Relaxed structures from a DFT study of interstitial H in amorphous In-Ga-Zn oxide (In:Ga:Zn = 2:1:1)

They can include metastable forms and reference structures, such as a clean host or a free molecule. Learned potentials proposed many of the starting structures, and made any amorphous part.

A periodic cell (Ga18HIn36O99Zn18, charge +1), relaxed in r2SCAN:
172
Lattice="13.0742 0 0 0 13.0742 0 0 0 13.0742" pbc="T T T"
O 0.884 3.1 0.138
Zn 1.482 5.022 0.063
O 8.431 6.077 0.141
Zn 12.925 10.425 0.102
In 3.376 9.356 0.177
In 6.145 1.821 0.541
Zn 7.641 4.376 0.54
O 9.301 9.848 0.521
O 2.98 0.443 0.569
O 11.005 1.812 0.638
O 0.15 6.448 0.631
O 8.162 2.428 0.684
Zn 2.693 2.453 0.781
O 5.817 7.416 0.77
Ga 10.647 8.689 0.829
O 2.926 7.449 0.89
Zn 1.684 12.16 1.032
O 12.811 12.337 0.993
O 2.873 4.474 1.31
In 4.389 5.949 1.282
O 12.211 9.355 1.567
O 6.844 11.055 1.561
O 10.173 12.492 1.596
In 12.584 2.845 1.743
O 6.068 4.479 1.688
O 11.251 4.507 1.705
Ga 11.834 6.226 1.855
Zn 8.474 6.897 1.921
O 4.061 10.271 1.918
Zn 1.381 7.402 1.974
In 5.869 9.156 2.012
Zn 8.741 11.121 1.953
In 9.343 1.296 2.076
O 10.395 7.343 2.08
O 5.436 1.321 2.357
In 3.678 0.279 2.781
O 2.385 1.964 2.763
O 7.573 8.345 2.814
O 2.165 11.963 2.905
In 11.841 12.402 2.883
O 1.578 8.897 3.141
O 12.62 1.31 3.28
O 0.64 3.882 3.304
Zn 10.018 4.386 3.261
O 8.369 5.392 3.272
O 12.928 6.719 3.322
O 8.098 0.253 3.406
In 2.804 3.987 3.355
Ga 6.195 4.768 3.503
O 4.27 5.46 3.503
Ga 3.21 9.661 3.471
O 9.95 2.518 3.593
In 12.634 8.992 3.667
O 9.289 10.578 3.735
O 4.657 8.507 3.765
O 12.873 11.114 4.063
In 6.493 1.293 4.2
Ga 8.146 9.261 4.263
Ga 1.139 1.933 4.371
Ga 12.999 5.153 4.462
O 6.39 3.314 4.644
O 4.701 0.185 4.685
Ga 1.523 11.75 4.726
O 11.21 4.885 4.79
O 6.377 6.085 4.851
Ga 8.192 6.218 4.945
In 11.18 1.734 5.045
O 3.099 10.699 5.024
O 10.81 12.753 4.97
In 8.735 12.098 5.097
O 2.733 2.912 5.175
In 4.469 6.97 5.16
O 1.79 0.429 5.264
O 8.827 7.885 5.27
O 7.002 10.312 5.375
O 11.716 9.07 5.516
Zn 5.599 11.813 5.576
O 12.955 2.581 5.683
O 1.249 5.377 5.676
O 2.671 7.924 5.92
O 7.13 0.128 5.986
Zn 3.559 1.216 5.975
In 11.741 11.136 6.126
O 8.398 5.012 6.326
Zn 2.788 4.35 6.453
O 0.701 11.258 6.456
In 6.312 4.065 6.648
In 10.379 4.464 6.633
O 4.443 5.33 6.649
Zn 1.351 6.97 6.744
O 9.61 10.743 6.658
O 10.163 2.306 6.8
In 10.112 8.56 6.801
In 3.387 9.632 6.812
O 4.987 2.323 7.083
O 5.091 8.148 7.091
In 6.632 9.524 7.328
O 5.077 11.062 7.287
O 10.384 6.489 7.463
Zn 6.503 1.052 7.589
In 0.173 2.845 7.718
O 3.188 0.319 7.889
O 8.275 8.27 8.032
In 1.327 12.393 8.023
O 7.63 2.676 8.079
O 11.784 4.267 8.117
O 2.125 3.574 8.153
Zn 8.513 6.189 8.236
Ga 9.287 1.823 8.345
O 0.471 6.578 8.32
O 0.109 0.969 8.392
O 6.721 5.367 8.393
In 4.98 6.488 8.431
Zn 9.45 11.562 8.436
O 11.444 8.684 8.474
O 2.763 10.627 8.493
O 11.362 11.835 8.492
Ga 11.783 6.873 8.622
Ga 4.249 12.012 8.746
O 8.556 0.152 8.782
In 3.747 2.226 8.86
O 5.564 0.291 9.178
O 3.148 6.214 9.304
O 6.595 9.908 9.432
In 1.382 5.112 9.504
O 10.479 2.238 9.787
O 9.214 4.917 9.777
Ga 8.193 9.015 9.776
In 11.957 10.162 9.83
O 0.532 11.64 9.825
In 11.941 0.24 9.88
O 5.06 3.535 9.858
In 7.273 3.828 9.852
Ga 11.25 4.078 9.935
O 9.543 10.25 9.965
O 0.051 3.623 10.197
O 11.623 6.071 10.318
O 5.333 7.345 10.418
In 7.175 0.122 10.472
O 2.668 1.78 10.626
In 2.005 10.372 10.577
O 3.756 11.75 10.574
O 0.372 8.95 10.735
Zn 5.196 9.356 10.657
O 8.209 7.61 10.919
O 7.712 2.057 11.027
Ga 3.388 6.872 11.024
O 3.258 8.736 11.181
Zn 0.908 2.302 11.355
O 1.582 6.042 11.432
In 9.721 6.243 11.492
O 12.789 0.839 11.625
Ga 4.866 4.019 11.601
O 10.187 0.084 11.71
In 3.766 0.421 11.73
In 12.918 7.25 11.713
O 7.653 11.582 11.659
O 6.679 4.616 11.79
O 11.665 10.922 11.821
In 9.6 2.114 11.908
O 10.505 4.094 11.924
In 9.615 11.071 11.949
In 6.602 6.79 12.029
O 4.175 5.61 12.174
O 5.775 0.097 12.421
O 10.979 7.711 12.362
O 5.306 9.963 12.493
O 4.467 2.597 12.687
H 11.022 4.123 12.755
O 1.767 10.644 12.798
Ga 11.664 0.173 12.933
Ga 6.318 11.414 12.932

A periodic cell (Ga18HIn36O99Zn18, charge +1), relaxed in HSE06:
172
Lattice="13.0742 0 0 0 13.0742 0 0 0 13.0742" pbc="T T T"
Zn 1.489 5.031 0.057
O 8.418 6.069 0.142
Zn 12.922 10.444 0.075
O 0.893 3.107 0.153
In 3.389 9.35 0.156
In 6.136 1.76 0.546
Zn 7.607 4.367 0.546
O 9.355 9.885 0.498
O 2.981 0.446 0.567
O 11.002 1.842 0.648
O 0.15 6.459 0.617
O 8.13 2.409 0.689
O 5.792 7.435 0.745
Zn 2.709 2.464 0.789
Ga 10.664 8.69 0.796
O 2.932 7.458 0.877
Zn 1.696 12.151 1.023
O 12.807 12.337 0.984
O 2.863 4.503 1.335
In 4.383 5.958 1.278
O 12.238 9.33 1.535
O 6.854 11.026 1.525
O 10.18 12.527 1.634
In 12.59 2.865 1.748
O 6.063 4.545 1.719
O 11.271 4.518 1.717
Ga 11.837 6.239 1.84
Zn 8.488 6.887 1.936
Zn 1.373 7.427 1.94
O 4.064 10.222 1.911
Zn 8.756 11.116 1.939
O 10.401 7.355 2.047
In 5.871 9.144 2.018
In 9.337 1.317 2.081
O 5.432 1.304 2.366
In 3.662 0.301 2.811
O 2.402 1.986 2.762
O 7.574 8.353 2.815
O 2.191 11.957 2.893
In 11.86 12.443 2.877
O 1.578 8.879 3.154
O 12.635 1.328 3.269
O 0.639 3.877 3.326
Zn 10.042 4.392 3.282
O 8.407 5.406 3.297
O 12.91 6.722 3.315
O 8.096 0.295 3.42
In 2.79 4.002 3.361
Ga 6.15 4.777 3.531
O 4.249 5.465 3.525
Ga 3.211 9.642 3.471
O 9.98 2.518 3.587
In 12.638 8.998 3.637
O 9.245 10.594 3.742
O 4.662 8.506 3.785
O 12.872 11.121 4.029
In 6.485 1.302 4.205
Ga 8.131 9.261 4.276
Ga 1.142 1.944 4.372
Ga 13.001 5.172 4.455
O 4.715 0.186 4.695
O 6.377 3.318 4.66
Ga 1.524 11.752 4.707
O 11.232 4.861 4.819
O 6.376 6.097 4.85
Ga 8.189 6.219 4.956
O 3.066 10.675 5.022
O 10.814 12.771 4.953
In 11.179 1.745 5.053
In 8.746 12.122 5.083
O 1.826 0.429 5.21
O 2.729 2.92 5.17
In 4.467 6.971 5.172
O 8.826 7.888 5.274
O 7.003 10.292 5.408
O 11.705 9.076 5.473
Zn 5.63 11.82 5.6
O 12.961 2.523 5.711
O 1.253 5.388 5.662
O 7.144 0.128 5.982
Zn 3.56 1.221 5.977
O 2.69 7.921 5.952
In 11.734 11.132 6.061
O 8.398 5.022 6.343
O 0.661 11.324 6.435
Zn 2.78 4.346 6.458
In 10.377 4.468 6.645
O 4.443 5.329 6.649
O 9.651 10.764 6.644
In 6.301 4.06 6.664
Zn 1.342 6.97 6.735
O 10.157 2.317 6.802
In 10.121 8.561 6.789
In 3.397 9.633 6.807
O 4.98 2.328 7.104
O 5.089 8.136 7.113
In 6.621 9.501 7.336
O 5.065 11.048 7.289
O 10.393 6.489 7.453
Zn 6.51 1.06 7.593
In 0.162 2.823 7.734
O 3.177 0.324 7.897
O 8.284 8.267 8.024
In 1.327 12.382 8.025
O 7.633 2.681 8.09
O 11.781 4.245 8.122
O 2.107 3.566 8.155
Zn 8.501 6.183 8.232
O 0.463 6.569 8.316
O 0.139 0.966 8.441
Ga 9.295 1.835 8.357
O 6.696 5.35 8.391
In 4.968 6.475 8.434
Zn 9.47 11.573 8.433
O 11.45 8.679 8.453
O 2.749 10.623 8.472
Ga 11.778 6.868 8.617
O 11.369 11.838 8.552
Ga 4.239 12.014 8.739
O 8.567 0.163 8.785
In 3.734 2.23 8.87
O 5.579 0.261 9.164
O 3.152 6.182 9.312
O 6.592 9.874 9.422
In 1.373 5.114 9.495
O 10.467 2.266 9.801
O 9.177 4.941 9.787
Ga 8.194 9.002 9.768
In 11.965 10.143 9.812
O 0.551 11.618 9.819
In 12.001 0.189 9.918
O 5.065 3.498 9.883
In 7.263 3.828 9.857
Ga 11.261 4.075 9.943
O 9.528 10.242 9.953
O 0.057 3.636 10.207
O 11.606 6.064 10.307
O 5.328 7.308 10.431
In 7.176 0.134 10.456
O 2.691 1.789 10.648
Zn 5.197 9.315 10.645
In 2.009 10.351 10.567
O 3.719 11.763 10.552
O 0.37 8.934 10.722
O 8.203 7.619 10.934
O 7.721 2.055 11.021
Ga 3.384 6.851 11.027
O 3.253 8.717 11.165
Zn 0.913 2.311 11.364
O 1.564 6.042 11.416
In 9.701 6.236 11.491
O 12.794 0.846 11.646
Ga 4.866 4.006 11.616
In 3.748 0.397 11.735
In 12.909 7.239 11.695
O 7.668 11.617 11.652
O 10.198 0.094 11.751
O 6.667 4.623 11.791
O 11.663 10.903 11.777
In 9.599 2.112 11.894
O 10.491 4.091 11.927
In 9.625 11.084 11.913
In 6.609 6.785 12.036
O 4.139 5.58 12.179
O 10.978 7.686 12.346
O 5.757 0.079 12.408
O 5.288 9.981 12.455
O 4.49 2.604 12.727
H 10.996 4.121 12.758
O 1.778 10.631 12.787
Ga 6.326 11.399 12.905
Ga 11.662 0.215 12.962

A periodic cell (Ga18HIn36O99Zn18, charge -1), relaxed in r2SCAN:
172
Lattice="13.0742 0 0 0 13.0742 0 0 0 13.0742" pbc="T T T"
Zn 1.479 5.019 0.042
O 0.88 3.101 0.137
Zn 12.906 10.434 0.093
O 8.442 6.153 0.155
In 3.322 9.337 0.193
Zn 7.63 4.428 0.49
O 2.968 0.466 0.562
In 6.137 1.868 0.555
O 9.316 9.882 0.581
O 10.997 1.809 0.666
O 8.145 2.475 0.692
O 0.122 6.42 0.68
O 5.787 7.432 0.681
Zn 2.692 2.475 0.773
O 2.891 7.432 0.915
Ga 10.655 8.721 0.883
Zn 1.66 12.19 1.021
O 12.792 12.349 1.005
In 4.394 5.941 1.22
O 2.86 4.477 1.311
O 6.814 11.039 1.546
O 12.24 9.36 1.587
In 12.532 2.902 1.707
O 6.064 4.49 1.655
O 10.16 12.497 1.651
O 11.195 4.519 1.89
Ga 11.812 6.213 1.928
O 4.027 10.243 1.935
Zn 8.488 6.911 1.964
Zn 1.352 7.368 2.018
In 5.842 9.134 1.978
Zn 8.7 11.161 1.992
In 9.329 1.312 2.069
O 10.397 7.375 2.127
O 5.408 1.323 2.349
In 3.648 0.289 2.785
O 2.372 1.98 2.751
O 7.547 8.356 2.811
O 2.145 11.963 2.894
In 11.842 12.442 2.905
O 1.561 8.863 3.182
O 12.588 1.353 3.268
O 0.614 3.899 3.313
O 8.344 5.402 3.265
O 8.06 0.221 3.368
In 2.769 4.018 3.358
Zn 9.974 4.371 3.431
O 12.883 6.704 3.408
Ga 6.181 4.779 3.48
O 4.256 5.47 3.475
Ga 3.197 9.631 3.49
O 9.834 2.486 3.655
In 12.614 8.993 3.698
O 4.654 8.499 3.772
O 9.24 10.572 3.763
O 12.86 11.12 4.064
In 6.478 1.283 4.183
Ga 1.126 1.93 4.337
Ga 8.091 9.255 4.286
Ga 12.932 5.093 4.54
O 6.319 3.305 4.603
O 4.69 0.162 4.672
Ga 1.507 11.742 4.722
O 6.358 6.117 4.802
O 11.178 4.76 4.971
Ga 8.17 6.21 4.962
O 3.076 10.682 5.034
O 10.808 12.783 4.984
In 11.157 1.797 5.066
In 8.738 12.118 5.103
O 1.805 0.424 5.219
O 2.728 2.913 5.157
In 4.463 6.957 5.16
O 8.796 7.881 5.286
O 6.951 10.286 5.395
O 11.659 9.101 5.523
Zn 5.585 11.783 5.558
O 12.982 2.543 5.674
O 1.249 5.356 5.685
O 2.669 7.91 5.921
O 7.106 0.111 5.96
Zn 3.547 1.211 5.963
O 8.348 4.882 6.184
In 11.71 11.156 6.16
Zn 2.8 4.33 6.456
O 0.677 11.27 6.453
In 6.341 4.022 6.631
O 4.46 5.307 6.636
Zn 1.345 6.951 6.741
O 9.579 10.775 6.674
In 10.062 8.587 6.84
In 3.403 9.609 6.822
O 10.179 2.265 6.852
In 10.236 4.445 6.888
O 4.947 2.294 7.06
O 5.085 8.137 7.104
O 5.062 11.069 7.294
In 6.631 9.528 7.382
O 10.343 6.542 7.505
Zn 6.45 0.987 7.579
In 0.193 2.82 7.701
O 3.179 0.298 7.887
O 7.557 2.567 8.012
In 1.334 12.354 8.039
O 11.905 4.306 8.107
O 8.268 8.375 8.082
O 2.133 3.57 8.152
O 0.479 6.653 8.345
O 0.139 0.939 8.363
Ga 9.252 1.787 8.363
O 6.752 5.365 8.355
In 4.987 6.449 8.427
O 11.488 8.743 8.449
Zn 8.543 6.287 8.498
O 2.755 10.593 8.502
Zn 9.397 11.485 8.506
O 11.31 11.818 8.525
Ga 11.774 6.922 8.632
O 8.505 0.096 8.783
Ga 4.239 12.004 8.76
In 3.739 2.22 8.859
O 9.351 4.436 9.129
O 5.535 0.289 9.209
O 3.139 6.168 9.292
In 1.317 5.111 9.492
O 6.553 9.875 9.461
O 10.559 2.032 9.732
In 11.917 0.276 9.835
O 5.097 3.518 9.824
In 7.327 3.805 9.768
O 0.514 11.617 9.826
Ga 11.2 3.973 9.879
In 11.912 10.177 9.881
Ga 8.122 8.907 9.98
O 9.513 10.169 10.043
O 0.051 3.583 10.189
O 11.643 6.129 10.316
O 8.458 7.008 10.392
O 5.329 7.312 10.414
In 7.18 0.161 10.489
O 2.654 1.785 10.626
In 1.993 10.37 10.594
O 3.698 11.778 10.571
Zn 5.184 9.342 10.7
O 0.325 9.008 10.854
O 7.754 2.089 10.994
Ga 3.394 6.845 11.002
O 3.23 8.705 11.186
Zn 0.872 2.283 11.366
O 1.551 6.05 11.424
O 12.744 0.816 11.62
Ga 4.925 4.048 11.555
In 9.898 6.128 11.649
H 7.477 8.807 11.636
In 3.77 0.446 11.726
O 10.43 4.097 11.65
O 6.727 4.687 11.718
In 12.915 7.25 11.744
O 7.6 11.597 11.658
O 10.064 0.111 11.829
In 9.646 2.194 11.93
In 6.78 6.925 11.939
O 11.622 11.01 11.859
In 9.555 11.083 11.982
O 4.09 5.548 12.152
O 5.766 0.138 12.436
O 10.985 7.759 12.409
O 5.175 10.059 12.495
O 4.489 2.633 12.658
O 1.751 10.661 12.809
Ga 11.617 0.144 12.927
Ga 6.273 11.438 12.931

A periodic cell (Ga18HIn36O99Zn18, charge -1), relaxed in HSE06:
172
Lattice="13.0742 0 0 0 13.0742 0 0 0 13.0742" pbc="T T T"
Zn 1.48 5.027 0.042
Zn 12.902 10.45 0.084
O 0.885 3.107 0.152
O 8.434 6.145 0.151
In 3.337 9.336 0.173
Zn 7.596 4.421 0.497
O 2.965 0.468 0.558
In 6.125 1.802 0.562
O 9.356 9.906 0.555
O 10.995 1.83 0.668
O 8.112 2.452 0.694
O 0.129 6.44 0.671
O 5.774 7.443 0.674
Zn 2.709 2.49 0.777
O 2.906 7.446 0.905
Ga 10.668 8.719 0.858
Zn 1.673 12.178 1.014
O 12.789 12.35 0.994
In 4.391 5.95 1.215
O 2.849 4.512 1.334
O 6.822 11.016 1.52
O 12.252 9.345 1.572
In 12.536 2.913 1.712
O 6.061 4.553 1.691
O 10.159 12.524 1.687
O 11.228 4.533 1.894
Ga 11.821 6.231 1.914
O 4.034 10.197 1.928
Zn 8.496 6.903 1.975
Zn 1.354 7.394 1.986
In 5.845 9.121 1.99
Zn 8.714 11.143 1.975
In 9.323 1.327 2.072
O 10.403 7.383 2.101
O 5.399 1.307 2.362
O 2.391 2.006 2.745
In 3.627 0.312 2.821
O 7.553 8.37 2.811
O 2.174 11.949 2.88
In 11.855 12.476 2.895
O 12.609 1.363 3.25
O 1.56 8.849 3.193
O 0.613 3.888 3.341
O 8.388 5.418 3.29
O 8.059 0.277 3.39
In 2.755 4.032 3.363
Zn 10.005 4.382 3.435
O 12.87 6.708 3.406
Ga 6.135 4.788 3.512
O 4.236 5.47 3.507
Ga 3.197 9.62 3.488
O 9.889 2.492 3.629
In 12.62 8.999 3.676
O 4.653 8.502 3.795
O 9.197 10.595 3.771
O 12.859 11.13 4.034
In 6.463 1.295 4.192
Ga 1.125 1.947 4.334
Ga 8.082 9.258 4.299
Ga 12.933 5.115 4.535
O 6.324 3.313 4.626
O 4.702 0.164 4.684
Ga 1.506 11.748 4.706
O 6.36 6.141 4.788
O 11.197 4.745 4.991
Ga 8.169 6.216 4.966
O 3.038 10.659 5.034
O 10.809 12.8 4.966
O 1.846 0.43 5.15
In 11.153 1.804 5.073
In 8.748 12.148 5.089
O 2.721 2.922 5.153
In 4.464 6.961 5.175
O 8.807 7.887 5.281
O 6.944 10.261 5.424
O 11.66 9.109 5.49
Zn 5.613 11.787 5.579
O 12.982 2.476 5.7
O 1.246 5.359 5.684
O 7.115 0.108 5.958
Zn 3.544 1.217 5.968
O 2.685 7.902 5.953
In 11.703 11.156 6.096
O 8.339 4.922 6.226
O 0.637 11.353 6.435
Zn 2.804 4.328 6.461
O 4.471 5.307 6.64
In 6.342 4.02 6.656
Zn 1.334 6.947 6.737
O 9.619 10.797 6.657
O 10.146 2.276 6.836
In 10.073 8.587 6.827
In 3.409 9.609 6.818
In 10.235 4.449 6.889
O 4.934 2.3 7.082
O 5.08 8.125 7.126
O 5.05 11.053 7.297
In 6.62 9.502 7.386
O 10.355 6.543 7.501
Zn 6.447 0.991 7.581
In 0.194 2.808 7.707
O 3.16 0.302 7.895
O 7.547 2.571 8.018
O 11.892 4.265 8.108
O 8.278 8.372 8.057
In 1.319 12.349 8.058
O 2.123 3.566 8.157
O 0.465 6.635 8.341
O 0.165 0.951 8.415
Ga 9.248 1.798 8.364
O 6.728 5.348 8.378
In 4.977 6.44 8.434
O 11.487 8.748 8.437
Zn 8.537 6.267 8.484
O 2.736 10.588 8.479
Zn 9.414 11.495 8.498
Ga 11.768 6.931 8.638
O 11.312 11.836 8.584
Ga 4.219 12.004 8.749
O 8.507 0.106 8.78
In 3.728 2.222 8.872
O 9.339 4.423 9.125
O 5.542 0.256 9.195
O 3.14 6.143 9.3
In 1.308 5.113 9.49
O 6.562 9.838 9.451
O 10.558 2.028 9.731
In 7.317 3.797 9.778
O 0.528 11.595 9.828
In 11.917 0.285 9.853
O 5.102 3.475 9.856
Ga 11.192 3.967 9.878
In 11.928 10.176 9.866
Ga 8.135 8.887 9.951
O 9.495 10.162 10.033
O 0.049 3.604 10.202
O 11.628 6.13 10.312
O 8.464 7.006 10.384
O 5.325 7.28 10.425
In 7.176 0.163 10.469
O 3.661 11.783 10.549
In 1.993 10.344 10.582
O 2.679 1.794 10.651
Zn 5.2 9.303 10.698
O 0.329 8.98 10.817
O 7.769 2.076 10.98
Ga 3.392 6.828 11.005
O 3.231 8.69 11.175
Zn 0.875 2.295 11.369
O 1.54 6.05 11.415
O 12.753 0.819 11.623
Ga 4.928 4.037 11.574
O 10.405 4.092 11.638
In 9.886 6.12 11.647
H 7.456 8.785 11.642
In 3.745 0.413 11.731
O 6.722 4.688 11.719
In 12.91 7.244 11.725
O 7.62 11.637 11.663
O 11.618 10.963 11.831
O 10.089 0.114 11.851
In 9.642 2.188 11.922
In 6.786 6.928 11.947
In 9.567 11.089 11.951
O 4.072 5.529 12.157
O 5.742 0.12 12.421
O 10.99 7.725 12.408
O 5.159 10.08 12.462
O 4.51 2.649 12.707
O 1.756 10.641 12.801
Ga 11.629 0.186 12.942
Ga 6.282 11.424 12.911

A periodic cell (Ga18HIn36O99Zn18, charge +1), relaxed in r2SCAN:
172
Lattice="13.0742 0 0 0 13.0742 0 0 0 13.0742" pbc="T T T"
Zn 1.485 4.992 0.045
Zn 12.946 10.397 0
O 0.923 3.058 0.132
O 8.464 6.047 0.172
In 3.368 9.385 0.183
O 9.296 9.845 0.491
O 3.008 0.452 0.598
In 6.17 1.842 0.58
Zn 7.618 4.386 0.577
O 0.179 6.438 0.647
O 11.061 1.762 0.677
O 8.179 2.46 0.728
H 10.886 4.42 0.666
Zn 2.738 2.467 0.8
O 5.846 7.38 0.792
Ga 10.64 8.692 0.801
O 2.95 7.468 0.882
O 12.822 12.359 0.97
Zn 1.676 12.186 1.051
O 2.857 4.476 1.334
In 4.382 5.939 1.284
O 12.231 9.346 1.507
O 11.217 4.535 1.591
O 6.855 11.059 1.555
O 10.174 12.441 1.634
In 12.64 2.712 1.736
O 6.04 4.463 1.716
Ga 11.844 6.31 1.833
Zn 8.466 6.914 1.925
O 4.059 10.275 1.939
In 9.375 1.267 2.048
Zn 1.396 7.42 1.952
In 5.869 9.153 1.994
Zn 8.749 11.083 1.961
O 10.391 7.378 2.096
O 5.436 1.337 2.386
In 3.68 0.292 2.792
O 2.341 1.969 2.789
O 7.586 8.376 2.806
O 2.154 11.995 2.93
In 11.872 12.38 2.859
O 1.578 8.884 3.148
O 0.531 3.971 3.167
O 12.703 1.24 3.335
Zn 9.962 4.359 3.345
O 8.408 5.418 3.271
O 12.879 6.74 3.33
In 2.68 4.028 3.382
O 8.142 0.328 3.453
O 10.168 2.51 3.475
Ga 6.095 4.74 3.531
O 4.22 5.435 3.528
Ga 3.225 9.624 3.484
In 12.62 8.994 3.645
O 4.665 8.469 3.741
O 9.27 10.583 3.759
O 12.88 11.096 4.061
In 6.489 1.292 4.229
Ga 8.127 9.266 4.285
Ga 1.185 1.833 4.428
Ga 12.969 5.15 4.443
O 4.703 0.172 4.697
O 6.4 3.314 4.671
Ga 1.538 11.706 4.737
O 11.193 4.886 4.804
O 6.367 6.091 4.812
Ga 8.177 6.224 4.941
O 3.128 10.675 5.028
O 10.831 12.749 4.994
In 11.234 1.721 5.054
In 8.754 12.118 5.109
O 2.739 2.874 5.175
In 4.466 6.963 5.166
O 8.794 7.892 5.3
O 1.812 0.364 5.362
O 6.978 10.299 5.392
O 1.343 5.369 5.519
O 11.7 9.07 5.497
Zn 5.601 11.798 5.591
O 13.001 2.629 5.661
O 2.687 7.935 5.912
O 7.13 0.116 6
Zn 3.597 1.195 6.013
In 11.748 11.125 6.131
O 8.395 5.028 6.328
Zn 2.829 4.316 6.442
O 0.717 11.185 6.459
O 4.449 5.331 6.649
O 10.133 2.315 6.745
In 6.324 4.053 6.676
In 10.37 4.474 6.674
Zn 1.371 6.926 6.668
O 9.603 10.737 6.668
In 10.124 8.563 6.809
In 3.403 9.627 6.836
O 5.001 2.309 7.1
O 5.098 8.147 7.101
In 6.65 9.513 7.348
O 5.096 11.063 7.318
O 10.418 6.508 7.44
Zn 6.53 1.033 7.623
In 0.202 2.872 7.72
O 3.223 0.307 7.918
In 1.365 12.374 7.981
O 7.635 2.687 8.08
O 2.161 3.583 8.143
O 8.306 8.27 8.059
O 11.767 4.236 8.159
Zn 8.502 6.216 8.238
O 0.483 6.529 8.237
O 0.136 0.954 8.272
Ga 9.295 1.832 8.321
O 6.694 5.375 8.378
In 4.972 6.493 8.444
Zn 9.433 11.57 8.434
O 11.503 8.705 8.485
O 2.785 10.625 8.516
O 11.347 11.855 8.472
Ga 11.808 6.88 8.604
O 8.539 0.163 8.762
Ga 4.289 12.014 8.783
In 3.769 2.214 8.884
O 5.587 0.308 9.229
O 3.143 6.261 9.315
O 6.604 9.858 9.447
In 1.409 5.126 9.494
O 10.533 2.17 9.721
O 9.129 4.988 9.718
In 11.941 0.319 9.764
Ga 8.22 9.006 9.809
O 0.537 11.644 9.789
O 5.06 3.549 9.87
In 7.276 3.858 9.86
In 11.934 10.22 9.85
Ga 11.342 4.036 10.027
O 9.571 10.258 9.979
O 0.141 3.577 10.153
O 11.68 6.085 10.287
In 7.231 0.183 10.517
O 5.33 7.329 10.467
O 2.685 1.744 10.641
In 2.012 10.411 10.591
O 3.789 11.744 10.606
Zn 5.201 9.347 10.679
O 7.754 2.118 11.039
O 8.266 7.622 10.974
O 0.277 9.089 10.986
Ga 3.396 6.881 11.051
O 3.238 8.75 11.181
Zn 0.927 2.258 11.371
O 1.563 6.053 11.426
In 9.744 6.133 11.483
O 12.686 0.881 11.556
Ga 4.869 4.026 11.615
O 7.59 11.525 11.587
In 12.902 7.233 11.717
O 9.999 0.152 11.833
In 3.811 0.423 11.759
O 10.601 4.105 11.83
O 6.663 4.642 11.819
O 11.634 11.144 11.844
In 9.671 2.229 11.924
In 6.655 6.808 12.048
In 9.562 11.12 11.954
O 4.101 5.574 12.193
O 10.972 7.626 12.401
O 5.817 0.115 12.459
O 5.313 9.941 12.526
O 4.491 2.594 12.701
O 1.801 10.705 12.799
Ga 11.627 0.082 12.851
Ga 6.321 11.412 12.927
